Relaxed structures from a DFT study of the reaction N-GaMe2* + NH3 → N-GaMe(NH2)* + CH4 (co-reactant's ligand exchange; following N-H* + GaMe3 → N-GaMe2* + CH4; the grafted Ga is bonded to one N and one NH2 of the surface) on GaN(10-10), with one NH2 on each top Ga and one H on each top N

They can include metastable forms and reference structures, such as a clean host or a free molecule. Learned potentials proposed many of the starting structures, and made any amorphous part.

A slab (C2Ga49H44N61), relaxed in r2SCAN+rVV10 with the first 72 atoms held:
156
Lattice="10.8451 0 0 -4.9375 9.0948 0 0 0 30" pbc="T T F"
H 2.153 0.94 6
H 4.947 2.454 6.001
H 7.739 3.969 6
H -0.313 5.485 6.001
H 2.476 7.003 6
H 5.271 8.517 6.001
H 4.32 0.944 6.148
H 7.113 2.458 6.148
H -0.94 3.975 6.149
H 1.854 5.49 6.149
H 4.644 7.007 6.148
H -3.407 8.523 6.148
N 1.445 0.383 6.471
N 4.237 1.899 6.471
N 7.03 3.414 6.471
N -1.023 4.93 6.472
N 1.769 6.446 6.472
N 4.561 7.962 6.471
H 8.385 1.216 7.479
H 0.332 2.733 7.479
H 3.125 4.248 7.479
H 5.918 5.764 7.479
H -2.135 7.279 7.479
H 0.656 8.796 7.479
Ga 1.394 0.711 8.309
Ga 4.186 2.227 8.309
Ga 6.979 3.743 8.309
Ga -1.074 5.258 8.309
Ga 1.718 6.775 8.31
Ga 4.51 8.29 8.309
N 8.537 0.934 8.448
N 0.484 2.45 8.448
N 3.276 3.966 8.448
N 6.068 5.481 8.448
N -1.985 6.997 8.448
N 0.807 8.513 8.448
Ga 6.809 0.778 9.312
N 3.084 0.95 9.274
Ga -1.244 2.294 9.312
N 5.876 2.466 9.274
Ga 1.548 3.81 9.312
N 8.668 3.982 9.274
Ga 4.341 5.326 9.312
N 0.615 5.498 9.275
Ga -3.712 6.841 9.312
N 3.407 7.013 9.274
Ga -0.92 8.357 9.312
N 6.199 8.529 9.274
N 7.122 0.198 11.127
Ga 2.79 1.514 11.105
N -0.93 1.714 11.127
Ga 5.582 3.03 11.106
N 1.862 3.23 11.127
Ga 8.374 4.546 11.106
N 4.654 4.745 11.127
Ga 0.321 6.062 11.106
N -3.399 6.261 11.127
Ga 3.113 7.577 11.106
N -0.607 7.777 11.128
Ga 5.905 9.093 11.105
Ga 5.421 0.001 12.048
N 1.697 0.198 12.031
Ga 8.213 1.517 12.047
N 4.489 1.714 12.031
Ga 0.16 3.033 12.048
N 7.282 3.229 12.032
Ga 2.952 4.549 12.048
N -0.771 4.745 12.031
Ga 5.745 6.064 12.048
N 2.021 6.261 12.031
Ga -2.309 7.58 12.048
N 4.813 7.777 12.031
Ga 1.403 0.761 13.869
N 8.515 0.955 13.874
Ga 4.185 2.271 13.871
N 0.469 2.471 13.875
Ga 6.971 3.786 13.867
N 3.258 3.986 13.879
Ga -1.075 5.307 13.861
N 6.051 5.503 13.874
Ga 1.715 6.82 13.86
N -2.001 7.021 13.878
Ga 4.508 8.339 13.859
N 0.786 8.533 13.876
Ga 6.811 0.763 14.794
N 3.097 0.96 14.81
Ga -1.237 2.276 14.787
N 5.879 2.473 14.801
Ga 1.56 3.782 14.801
N 8.675 3.986 14.774
Ga 4.357 5.301 14.796
N 0.627 5.498 14.783
Ga -3.703 6.822 14.792
N 3.419 7.013 14.774
Ga -0.912 8.343 14.805
N -4.632 8.534 14.773
Ga -0.005 0.028 16.583
N 7.113 0.208 16.618
N -0.924 1.724 16.608
Ga 5.547 3.007 16.645
N 1.873 3.217 16.638
Ga 8.364 4.564 16.589
N 4.67 4.744 16.629
Ga 0.306 6.088 16.596
N 7.441 6.26 16.623
Ga 3.092 7.608 16.58
N -0.608 7.788 16.634
Ga 2.83 1.521 16.661
N 4.812 7.774 17.442
N 1.706 0.156 17.483
N 7.303 3.199 17.468
Ga 2.97 4.533 17.531
N -0.759 4.719 17.46
N 2.038 6.234 17.457
Ga 8.248 1.475 17.57
N 4.495 1.712 17.632
Ga 0.178 3.013 17.574
Ga 5.753 6.073 17.565
Ga -2.286 7.533 17.591
Ga 0.495 9.092 17.597
H 1.483 0.488 18.424
H 7.14 3.488 18.431
H -0.983 5.099 18.389
H 1.831 6.572 18.402
H 4.59 8.125 18.381
N 8.636 0.824 19.298
N 0.418 2.388 19.337
N 3.394 4.044 19.344
N -1.886 6.819 19.295
N 0.946 8.385 19.312
N 5.809 5.748 19.427
H 9.594 1.077 19.544
H 1.914 8.645 19.51
Ga 4.258 2.237 19.558
H 4.159 4.693 19.606
H 1.357 2.532 19.689
H -1.054 7.262 19.675
H 6.623 5.265 19.788
H 8.046 1.204 20.03
H -0.186 2.865 19.998
H 2.603 4.267 19.956
H 5.735 6.612 19.954
H -2.625 6.955 19.976
H 0.401 8.812 20.055
H 2.335 0.455 20.205
H 6.788 3.003 20.18
H 1.057 6.48 20.439
C 5.892 2.595 20.649
C 3.1 1.065 20.682
H 0.053 5.262 20.785
N 1.028 5.539 20.84
H 6.188 1.679 21.168
H 3.739 0.389 21.259
H 2.595 1.702 21.416
H 5.589 3.313 21.418
H 1.24 5.637 21.827

A slab (C2Ga49H44N61), relaxed in r2SCAN+rVV10 with the first 72 atoms held:
156
Lattice="10.8451 0 0 -4.9375 9.0948 0 0 0 30" pbc="T T F"
H 2.153 0.94 6
H 4.947 2.454 6.001
H 7.739 3.969 6
H -0.313 5.485 6.001
H 2.476 7.003 6
H 5.271 8.517 6.001
H 4.32 0.944 6.148
H 7.113 2.458 6.148
H -0.94 3.975 6.149
H 1.854 5.49 6.149
H 4.644 7.007 6.148
H -3.407 8.523 6.148
N 1.445 0.383 6.471
N 4.237 1.899 6.471
N 7.03 3.414 6.471
N -1.023 4.93 6.472
N 1.769 6.446 6.472
N 4.561 7.962 6.471
H 8.385 1.216 7.479
H 0.332 2.733 7.479
H 3.125 4.248 7.479
H 5.918 5.764 7.479
H -2.135 7.279 7.479
H 0.656 8.796 7.479
Ga 1.394 0.711 8.309
Ga 4.186 2.227 8.309
Ga 6.979 3.743 8.309
Ga -1.074 5.258 8.309
Ga 1.718 6.775 8.31
Ga 4.51 8.29 8.309
N 8.537 0.934 8.448
N 0.484 2.45 8.448
N 3.276 3.966 8.448
N 6.068 5.481 8.448
N -1.985 6.997 8.448
N 0.807 8.513 8.448
Ga 6.809 0.778 9.312
N 3.084 0.95 9.274
Ga -1.244 2.294 9.312
N 5.876 2.466 9.274
Ga 1.548 3.81 9.312
N 8.668 3.982 9.274
Ga 4.341 5.326 9.312
N 0.615 5.498 9.275
Ga -3.712 6.841 9.312
N 3.407 7.013 9.274
Ga -0.92 8.357 9.312
N 6.199 8.529 9.274
N 7.122 0.198 11.127
Ga 2.79 1.514 11.105
N -0.93 1.714 11.127
Ga 5.582 3.03 11.106
N 1.862 3.23 11.127
Ga 8.374 4.546 11.106
N 4.654 4.745 11.127
Ga 0.321 6.062 11.106
N -3.399 6.261 11.127
Ga 3.113 7.577 11.106
N -0.607 7.777 11.128
Ga 5.905 9.093 11.105
Ga 5.421 0.001 12.048
N 1.697 0.198 12.031
Ga 8.213 1.517 12.047
N 4.489 1.714 12.031
Ga 0.16 3.033 12.048
N 7.282 3.229 12.032
Ga 2.952 4.549 12.048
N -0.771 4.745 12.031
Ga 5.745 6.064 12.048
N 2.021 6.261 12.031
Ga -2.309 7.58 12.048
N 4.813 7.777 12.031
Ga 1.402 0.761 13.868
N 8.516 0.956 13.875
Ga 4.186 2.272 13.87
N 0.468 2.471 13.874
Ga 6.971 3.786 13.867
N 3.259 3.986 13.878
Ga -1.075 5.307 13.861
N 6.05 5.502 13.875
Ga 1.716 6.82 13.86
N -2.002 7.021 13.878
Ga 4.507 8.338 13.86
N 0.788 8.534 13.876
Ga 6.813 0.763 14.796
N 3.098 0.96 14.806
Ga -1.236 2.277 14.79
N 5.88 2.473 14.803
Ga 1.56 3.782 14.798
N 8.675 3.988 14.776
Ga 4.356 5.301 14.798
N 0.627 5.497 14.782
Ga -3.704 6.822 14.793
N 3.418 7.012 14.776
Ga -0.912 8.342 14.8
N -4.633 8.533 14.772
Ga -0.011 0.029 16.581
N 7.116 0.208 16.619
N -0.921 1.727 16.61
Ga 5.551 3.008 16.647
N 1.877 3.218 16.633
Ga 8.364 4.563 16.591
N 4.669 4.743 16.634
Ga 0.308 6.088 16.595
N 7.438 6.26 16.626
Ga 3.092 7.606 16.584
N -0.61 7.786 16.628
Ga 2.83 1.523 16.654
N 4.813 7.773 17.443
N 1.703 0.16 17.476
N 7.305 3.199 17.471
Ga 2.968 4.533 17.528
N -0.76 4.722 17.458
N 2.036 6.232 17.467
Ga 8.253 1.472 17.58
N 4.496 1.706 17.625
Ga 0.185 3.013 17.582
Ga 5.751 6.075 17.573
Ga -2.288 7.539 17.582
Ga 0.499 9.087 17.593
H 1.489 0.482 18.422
H 7.146 3.497 18.432
H -0.961 5.053 18.406
H 1.809 6.591 18.402
H 4.589 8.146 18.375
N 8.675 0.803 19.291
N 3.394 4.021 19.344
N -1.929 6.894 19.325
N 0.946 8.348 19.286
N 0.398 2.471 19.359
N 5.8 5.73 19.435
Ga 4.267 2.202 19.545
H 1.913 8.575 19.513
H 9.593 1.171 19.555
H 4.138 4.678 19.641
H -0.999 7.205 19.604
H 1.343 2.41 19.711
H 6.662 5.319 19.778
H 8.038 1.1 20.022
H -0.156 3.026 20.014
H 2.598 4.13 19.967
H 5.689 6.595 19.956
H -2.571 7.271 20.014
H 6.812 2.84 20.113
H 0.396 8.707 20.059
H 2.236 0.546 20.237
H -1.823 5.106 20.507
C 5.898 2.56 20.636
C 3.084 1.065 20.68
N -1.594 4.267 21.047
H 3.698 0.312 21.181
H 6.129 1.675 21.235
H 5.654 3.373 21.326
H 8.379 3.814 21.301
H 2.686 1.707 21.474
H -1.174 4.586 21.912

A slab (C2Ga49H44N61), relaxed in r2SCAN+rVV10 with the first 72 atoms held:
156
Lattice="10.8451 0 0 -4.9375 9.0948 0 0 0 30" pbc="T T F"
H 2.153 0.94 6
H 4.947 2.454 6.001
H 7.739 3.969 6
H -0.313 5.485 6.001
H 2.476 7.003 6
H 5.271 8.517 6.001
H 4.32 0.944 6.148
H 7.113 2.458 6.148
H -0.94 3.975 6.149
H 1.854 5.49 6.149
H 4.644 7.007 6.148
H -3.407 8.523 6.148
N 1.445 0.383 6.471
N 4.237 1.899 6.471
N 7.03 3.414 6.471
N -1.023 4.93 6.472
N 1.769 6.446 6.472
N 4.561 7.962 6.471
H 8.385 1.216 7.479
H 0.332 2.733 7.479
H 3.125 4.248 7.479
H 5.918 5.764 7.479
H -2.135 7.279 7.479
H 0.656 8.796 7.479
Ga 1.394 0.711 8.309
Ga 4.186 2.227 8.309
Ga 6.979 3.743 8.309
Ga -1.074 5.258 8.309
Ga 1.718 6.775 8.31
Ga 4.51 8.29 8.309
N 8.537 0.934 8.448
N 0.484 2.45 8.448
N 3.276 3.966 8.448
N 6.068 5.481 8.448
N -1.985 6.997 8.448
N 0.807 8.513 8.448
Ga 6.809 0.778 9.312
N 3.084 0.95 9.274
Ga -1.244 2.294 9.312
N 5.876 2.466 9.274
Ga 1.548 3.81 9.312
N 8.668 3.982 9.274
Ga 4.341 5.326 9.312
N 0.615 5.498 9.275
Ga -3.712 6.841 9.312
N 3.407 7.013 9.274
Ga -0.92 8.357 9.312
N 6.199 8.529 9.274
N 7.122 0.198 11.127
Ga 2.79 1.514 11.105
N -0.93 1.714 11.127
Ga 5.582 3.03 11.106
N 1.862 3.23 11.127
Ga 8.374 4.546 11.106
N 4.654 4.745 11.127
Ga 0.321 6.062 11.106
N -3.399 6.261 11.127
Ga 3.113 7.577 11.106
N -0.607 7.777 11.128
Ga 5.905 9.093 11.105
Ga 5.421 0.001 12.048
N 1.697 0.198 12.031
Ga 8.213 1.517 12.047
N 4.489 1.714 12.031
Ga 0.16 3.033 12.048
N 7.282 3.229 12.032
Ga 2.952 4.549 12.048
N -0.771 4.745 12.031
Ga 5.745 6.064 12.048
N 2.021 6.261 12.031
Ga -2.309 7.58 12.048
N 4.813 7.777 12.031
Ga 1.402 0.762 13.866
N 8.517 0.955 13.877
Ga 4.187 2.274 13.87
N 0.467 2.471 13.873
Ga 6.971 3.785 13.868
N 3.258 3.986 13.878
Ga -1.075 5.307 13.861
N 6.049 5.501 13.876
Ga 1.718 6.822 13.86
N -2.004 7.02 13.879
Ga 4.509 8.337 13.86
N 0.788 8.535 13.877
Ga 6.813 0.763 14.798
N 3.097 0.962 14.802
Ga -1.234 2.275 14.792
N 5.88 2.473 14.805
Ga 1.556 3.783 14.796
N 8.676 3.985 14.776
Ga 4.354 5.3 14.799
N 0.628 5.501 14.778
Ga 7.139 6.819 14.796
N 3.419 7.014 14.776
Ga -0.914 8.344 14.798
N -4.629 8.533 14.771
Ga 10.832 0.022 16.581
N 7.112 0.205 16.622
Ga 2.827 1.536 16.645
N -0.92 1.723 16.616
N 1.86 3.22 16.629
Ga 8.361 4.556 16.589
N 4.659 4.735 16.634
Ga 0.311 6.094 16.59
N 7.432 6.249 16.632
Ga 3.097 7.605 16.589
N -0.615 7.787 16.627
Ga 5.551 3.007 16.651
N -0.764 4.739 17.45
N 4.823 7.763 17.442
N 1.71 0.164 17.465
N 7.31 3.19 17.477
Ga 2.952 4.531 17.529
N 2.035 6.237 17.463
Ga 8.253 1.454 17.586
N 4.488 1.713 17.621
Ga 0.161 3.02 17.585
Ga 5.733 6.059 17.576
Ga -2.294 7.534 17.57
Ga 0.487 9.092 17.585
H 1.535 0.457 18.425
H 7.163 3.48 18.442
H -0.932 5.082 18.399
H 1.851 6.624 18.397
H 4.608 8.177 18.365
N 8.719 0.749 19.259
N 3.32 4.002 19.345
N -1.997 6.901 19.341
N 0.843 8.332 19.289
N 0.199 2.711 19.43
N 5.73 5.702 19.433
Ga 4.202 2.202 19.539
H -2.789 6.313 19.592
H 0.02 7.811 19.582
H 4.003 4.699 19.68
H 9.312 1.407 19.762
H 0.843 2.016 19.784
H 6.29 4.958 19.831
H 7.954 0.458 19.853
H 0.393 3.57 19.943
H 2.475 4.088 19.909
H 5.865 6.527 20.005
H -2.013 7.654 20.022
H 1.004 9.024 20.014
H 2.166 0.527 20.215
H 6.799 2.679 20.155
H -0.239 5.822 20.545
C 5.836 2.522 20.645
C 3 1.071 20.661
H 1.276 6.334 20.776
N 0.68 5.515 20.867
H 3.621 0.334 21.179
H 5.98 1.673 21.32
H 5.639 3.386 21.287
H 2.575 1.719 21.436
H 0.593 5.316 21.858

A slab (C2Ga49H44N61), relaxed in r2SCAN+rVV10 with the first 72 atoms held:
156
Lattice="10.8451 0 0 -4.9375 9.0948 0 0 0 30" pbc="T T F"
H 2.153 0.94 6
H 4.947 2.454 6.001
H 7.739 3.969 6
H -0.313 5.485 6.001
H 2.476 7.002 6
H 5.27 8.517 6.001
H 4.32 0.944 6.148
H 7.113 2.458 6.148
H -0.94 3.975 6.149
H 1.854 5.49 6.149
H 4.644 7.007 6.148
H -3.407 8.523 6.148
N 1.445 0.383 6.471
N 4.237 1.899 6.471
N 7.03 3.414 6.471
N -1.023 4.93 6.472
N 1.769 6.446 6.472
N 4.561 7.962 6.471
H 8.385 1.216 7.479
H 0.332 2.733 7.479
H 3.125 4.248 7.479
H 5.918 5.764 7.479
H -2.136 7.279 7.479
H 0.656 8.796 7.479
Ga 1.394 0.711 8.309
Ga 4.186 2.227 8.309
Ga 6.978 3.742 8.309
Ga -1.074 5.258 8.31
Ga 1.718 6.775 8.31
Ga 4.51 8.29 8.309
N 8.537 0.934 8.448
N 0.484 2.45 8.448
N 3.276 3.966 8.448
N 6.068 5.481 8.448
N -1.985 6.997 8.448
N 0.807 8.513 8.448
Ga 6.809 0.778 9.312
N 3.084 0.95 9.274
Ga -1.244 2.294 9.312
N 5.876 2.466 9.274
Ga 1.548 3.81 9.312
N 8.668 3.982 9.274
Ga 4.341 5.326 9.312
N 0.615 5.498 9.275
Ga -3.712 6.842 9.312
N 3.407 7.013 9.274
Ga -0.92 8.357 9.312
N 6.199 8.529 9.274
N 7.122 0.198 11.128
Ga 2.79 1.514 11.105
N -0.93 1.714 11.127
Ga 5.582 3.03 11.106
N 1.862 3.23 11.127
Ga 8.374 4.546 11.106
N 4.654 4.746 11.127
Ga 0.321 6.062 11.106
N -3.399 6.261 11.127
Ga 3.113 7.577 11.106
N -0.607 7.777 11.128
Ga 5.905 9.093 11.105
Ga 5.421 0.001 12.048
N 1.697 0.198 12.031
Ga 8.213 1.517 12.047
N 4.49 1.714 12.031
Ga 0.16 3.033 12.048
N 7.282 3.229 12.032
Ga 2.952 4.549 12.048
N -0.771 4.745 12.031
Ga 5.744 6.064 12.048
N 2.021 6.261 12.031
Ga -2.309 7.58 12.048
N 4.813 7.777 12.031
Ga 1.402 0.762 13.867
N 8.516 0.956 13.877
Ga 4.186 2.272 13.87
N 0.467 2.47 13.874
Ga 6.971 3.785 13.868
N 3.26 3.987 13.877
Ga -1.075 5.306 13.86
N 6.05 5.501 13.874
Ga 1.716 6.821 13.86
N -2.003 7.021 13.879
Ga 4.508 8.339 13.859
N 0.788 8.534 13.877
Ga 6.812 0.763 14.798
N 3.097 0.96 14.807
Ga -1.235 2.276 14.793
N 5.879 2.473 14.804
Ga 1.559 3.783 14.794
N 8.676 3.986 14.775
Ga 4.356 5.3 14.798
N 0.627 5.499 14.779
Ga 7.139 6.82 14.793
N 3.419 7.013 14.776
Ga -0.912 8.343 14.802
N -4.632 8.534 14.773
Ga -0.011 0.027 16.581
N 7.115 0.208 16.624
N -0.919 1.725 16.618
Ga 5.549 3.008 16.648
N 1.872 3.219 16.623
Ga 8.364 4.562 16.591
N 4.665 4.742 16.634
Ga 0.306 6.087 16.593
N 7.431 6.255 16.624
Ga 3.094 7.608 16.584
N -0.608 7.788 16.631
Ga 2.829 1.528 16.654
N 4.813 7.776 17.447
N 1.707 0.156 17.473
N 7.303 3.2 17.468
Ga 2.961 4.529 17.525
N -0.76 4.724 17.456
N 2.037 6.234 17.457
Ga 8.25 1.474 17.584
N 4.492 1.71 17.63
Ga 0.178 3.021 17.581
Ga 5.742 6.071 17.575
Ga -2.287 7.524 17.574
Ga 0.494 9.091 17.596
H 1.524 0.44 18.434
H 7.152 3.489 18.433
H -0.976 5.099 18.389
H 1.824 6.568 18.401
H 4.593 8.15 18.38
N 8.662 0.847 19.311
N 3.347 4.025 19.344
N -1.929 6.827 19.291
N 0.932 8.371 19.311
N 0.341 2.593 19.401
N 5.748 5.76 19.44
Ga 4.244 2.237 19.549
H 1.905 8.595 19.515
H 9.517 1.334 19.606
H 1.174 2.078 19.659
H 4.055 4.71 19.658
H -1.17 7.328 19.742
H 6.481 5.187 19.839
H 2.513 4.141 19.921
H -2.728 6.868 19.913
H 7.963 1.096 20.001
H 0.373 3.445 19.958
H 5.739 6.629 19.964
H 0.402 8.806 20.06
H 2.407 0.349 20.18
H 6.77 3.003 20.193
H 0.877 6.427 20.394
C 3.083 1.053 20.665
C 5.865 2.605 20.653
N 0.74 5.521 20.85
H -0.265 5.435 20.963
H 6.157 1.692 21.181
H 3.73 0.453 21.314
H 2.486 1.68 21.335
H 5.554 3.325 21.417
H 1.13 5.599 21.783

A slab (CGa49H40N61), relaxed in r2SCAN+rVV10 with the first 72 atoms held:
151
Lattice="10.8451 0 0 -4.9375 9.0948 0 0 0 30" pbc="T T F"
H 2.153 0.94 6
H 4.947 2.454 6.001
H 7.739 3.969 6
H -0.313 5.485 6.001
H 2.476 7.003 6
H 5.271 8.517 6.001
H 4.32 0.944 6.148
H 7.113 2.458 6.148
H -0.94 3.975 6.149
H 1.854 5.49 6.149
H 4.644 7.007 6.148
H -3.407 8.523 6.148
N 1.445 0.383 6.471
N 4.237 1.899 6.471
N 7.03 3.414 6.471
N -1.023 4.93 6.472
N 1.769 6.446 6.472
N 4.561 7.962 6.471
H 8.385 1.216 7.479
H 0.332 2.733 7.479
H 3.125 4.248 7.479
H 5.918 5.764 7.479
H -2.135 7.279 7.479
H 0.656 8.796 7.479
Ga 1.394 0.711 8.309
Ga 4.186 2.227 8.309
Ga 6.979 3.743 8.309
Ga -1.074 5.258 8.309
Ga 1.718 6.775 8.31
Ga 4.51 8.29 8.309
N 8.537 0.934 8.448
N 0.484 2.45 8.448
N 3.276 3.966 8.448
N 6.068 5.481 8.448
N -1.985 6.997 8.448
N 0.807 8.513 8.448
Ga 6.809 0.778 9.312
N 3.084 0.95 9.274
Ga -1.244 2.294 9.312
N 5.876 2.466 9.274
Ga 1.548 3.81 9.312
N 8.668 3.982 9.274
Ga 4.341 5.326 9.312
N 0.615 5.498 9.275
Ga -3.712 6.841 9.312
N 3.407 7.013 9.274
Ga -0.92 8.357 9.312
N 6.199 8.529 9.274
N 7.122 0.198 11.127
Ga 2.79 1.514 11.105
N -0.93 1.714 11.127
Ga 5.582 3.03 11.106
N 1.862 3.23 11.127
Ga 8.374 4.546 11.106
N 4.654 4.745 11.127
Ga 0.321 6.062 11.106
N -3.399 6.261 11.127
Ga 3.113 7.577 11.106
N -0.607 7.777 11.128
Ga 5.905 9.093 11.105
Ga 5.421 0.001 12.048
N 1.697 0.198 12.031
Ga 8.213 1.517 12.047
N 4.489 1.714 12.031
Ga 0.16 3.033 12.048
N 7.282 3.229 12.032
Ga 2.952 4.549 12.048
N -0.771 4.745 12.031
Ga 5.745 6.064 12.048
N 2.021 6.261 12.031
Ga -2.309 7.58 12.048
N 4.813 7.777 12.031
Ga 1.399 0.76 13.867
N 8.519 0.958 13.879
Ga 4.186 2.273 13.868
N 0.466 2.47 13.875
Ga 6.972 3.787 13.865
N 3.259 3.986 13.878
Ga -1.076 5.305 13.861
N 6.05 5.503 13.874
Ga 1.717 6.82 13.859
N -2.005 7.019 13.878
Ga 4.51 8.34 13.863
N 0.79 8.534 13.876
Ga 6.814 0.763 14.796
N 3.097 0.959 14.797
Ga -1.232 2.276 14.8
N 5.882 2.473 14.799
Ga 1.558 3.78 14.797
N 8.674 3.983 14.776
Ga 4.355 5.302 14.796
N 0.629 5.497 14.774
Ga 7.136 6.825 14.794
N 3.419 7.014 14.777
Ga -0.913 8.343 14.796
N -4.634 8.538 14.784
Ga 0 0.027 16.604
N 7.123 0.209 16.623
Ga 2.821 1.518 16.642
N -0.913 1.728 16.634
Ga 5.549 3.011 16.638
N 1.868 3.214 16.63
Ga 8.355 4.569 16.587
N 4.665 4.743 16.632
Ga 0.309 6.089 16.585
N 7.427 6.26 16.625
Ga 3.095 7.603 16.587
N -0.606 7.786 16.62
N -0.771 4.735 17.436
N 1.715 0.154 17.484
N 7.298 3.202 17.477
Ga 2.963 4.528 17.524
N 2.035 6.231 17.462
N 4.81 7.772 17.455
Ga 8.249 1.48 17.575
N 4.497 1.701 17.597
Ga 0.178 3.045 17.593
Ga 5.743 6.067 17.582
Ga -2.282 7.528 17.574
Ga 0.499 9.084 17.585
H 7.141 3.499 18.438
H -0.981 5.1 18.374
H 1.805 6.575 18.402
H 4.587 8.131 18.391
H 1.622 0.469 18.458
N 8.652 0.848 19.311
N 3.294 3.972 19.339
N -1.889 6.822 19.276
N 0.924 8.35 19.286
N 0.5 2.909 19.433
N 5.779 5.712 19.438
Ga 4.21 2.205 19.484
H 1.889 8.566 19.53
H 9.556 1.214 19.601
H -0.98 7.094 19.64
H 1.031 2.111 19.779
H 2.383 3.923 19.805
H 3.918 4.661 19.768
H 6.612 5.254 19.791
H 7.995 1.136 20.027
H -0.301 3.074 20.03
H 5.691 6.572 19.972
H -2.585 6.935 20.002
H 3.057 0.06 20.057
H 0.366 8.708 20.054
N 2.837 1.048 20.155
H 6.653 2.876 20.26
C 5.742 2.48 20.711
H 2.71 1.193 21.153
H 6.004 1.551 21.222
H 5.43 3.201 21.472

A slab (CGa49H40N61), relaxed in r2SCAN+rVV10 with the first 72 atoms held:
151
Lattice="10.8451 0 0 -4.9375 9.0948 0 0 0 30" pbc="T T F"
H 2.153 0.94 6
H 4.947 2.454 6.001
H 7.739 3.969 6
H -0.313 5.485 6.001
H 2.476 7.003 6
H 5.271 8.517 6.001
H 4.32 0.944 6.148
H 7.113 2.458 6.148
H -0.94 3.975 6.149
H 1.854 5.49 6.149
H 4.644 7.007 6.148
H -3.407 8.523 6.148
N 1.445 0.383 6.471
N 4.237 1.899 6.471
N 7.03 3.414 6.471
N -1.023 4.93 6.472
N 1.769 6.446 6.472
N 4.561 7.962 6.471
H 8.385 1.216 7.479
H 0.332 2.733 7.479
H 3.125 4.248 7.479
H 5.918 5.764 7.479
H -2.135 7.279 7.479
H 0.656 8.796 7.479
Ga 1.394 0.711 8.309
Ga 4.186 2.227 8.309
Ga 6.979 3.743 8.309
Ga -1.074 5.258 8.309
Ga 1.718 6.775 8.31
Ga 4.51 8.29 8.309
N 8.537 0.934 8.448
N 0.484 2.45 8.448
N 3.276 3.966 8.448
N 6.068 5.481 8.448
N -1.985 6.997 8.448
N 0.807 8.513 8.448
Ga 6.809 0.778 9.312
N 3.084 0.95 9.274
Ga -1.244 2.294 9.312
N 5.876 2.466 9.274
Ga 1.548 3.81 9.312
N 8.668 3.982 9.274
Ga 4.341 5.326 9.312
N 0.615 5.498 9.275
Ga -3.712 6.841 9.312
N 3.407 7.013 9.274
Ga -0.92 8.357 9.312
N 6.199 8.529 9.274
N 7.122 0.198 11.127
Ga 2.79 1.514 11.105
N -0.93 1.714 11.127
Ga 5.582 3.03 11.106
N 1.862 3.23 11.127
Ga 8.374 4.546 11.106
N 4.654 4.745 11.127
Ga 0.321 6.062 11.106
N -3.399 6.261 11.127
Ga 3.113 7.577 11.106
N -0.607 7.777 11.128
Ga 5.905 9.093 11.105
Ga 5.421 0.001 12.048
N 1.697 0.198 12.031
Ga 8.213 1.517 12.047
N 4.489 1.714 12.031
Ga 0.16 3.033 12.048
N 7.282 3.229 12.032
Ga 2.952 4.549 12.048
N -0.771 4.745 12.031
Ga 5.745 6.064 12.048
N 2.021 6.261 12.031
Ga -2.309 7.58 12.048
N 4.813 7.777 12.031
Ga 1.399 0.76 13.867
N 8.518 0.957 13.878
Ga 4.186 2.273 13.867
N 0.465 2.47 13.875
Ga 6.971 3.786 13.865
N 3.259 3.987 13.879
Ga -1.077 5.307 13.86
N 6.05 5.503 13.876
Ga 1.718 6.821 13.859
N -2.006 7.019 13.879
Ga 4.51 8.339 13.863
N 0.79 8.534 13.875
Ga 6.814 0.761 14.797
N 3.097 0.961 14.794
Ga -1.233 2.274 14.798
N 5.882 2.472 14.8
Ga 1.558 3.781 14.796
N 8.675 3.984 14.776
Ga 4.355 5.301 14.798
N 0.628 5.497 14.773
Ga 7.136 6.825 14.797
N 3.42 7.014 14.779
Ga -0.914 8.345 14.793
N -4.635 8.538 14.784
Ga 0.001 0.025 16.604
N 7.122 0.208 16.624
Ga 2.821 1.519 16.64
N -0.916 1.726 16.631
Ga 5.546 3.005 16.639
N 1.867 3.215 16.628
Ga 8.35 4.568 16.584
N 4.663 4.737 16.635
Ga 0.312 6.097 16.581
N 7.425 6.258 16.633
Ga 3.098 7.604 16.591
N -0.607 7.789 16.616
N -0.771 4.736 17.432
N 1.715 0.158 17.473
N 7.3 3.199 17.474
Ga 2.959 4.53 17.526
N 2.035 6.232 17.458
N 4.818 7.769 17.459
Ga 8.249 1.477 17.575
N 4.494 1.701 17.6
Ga 0.18 3.035 17.586
Ga 5.735 6.057 17.586
Ga -2.282 7.535 17.57
Ga 0.497 9.082 17.59
H 7.148 3.498 18.436
H -0.932 5.068 18.385
H 1.804 6.591 18.394
H 4.592 8.112 18.4
H 1.626 0.459 18.452
N 8.64 0.847 19.312
N 3.272 3.97 19.342
N 0.915 8.321 19.274
N 0.483 2.912 19.429
N 5.736 5.729 19.443
N -1.951 7.118 19.371
Ga 4.187 2.193 19.491
H 9.56 1.17 19.601
H -0.988 6.912 19.608
H 1.842 8.602 19.582
H 1.051 2.131 19.764
H 2.352 3.903 19.788
H 3.851 4.689 19.784
H 6.251 4.948 19.83
H -2.564 6.438 19.8
H 7.998 1.148 20.036
H -0.338 3.006 20.014
H 5.979 6.546 19.993
H 0.274 8.564 20.022
H 2.945 0.069 20.072
N 2.801 1.077 20.163
H 6.654 2.855 20.254
C 5.736 2.472 20.703
H 2.667 1.241 21.158
H 5.99 1.532 21.199
H 5.435 3.181 21.48
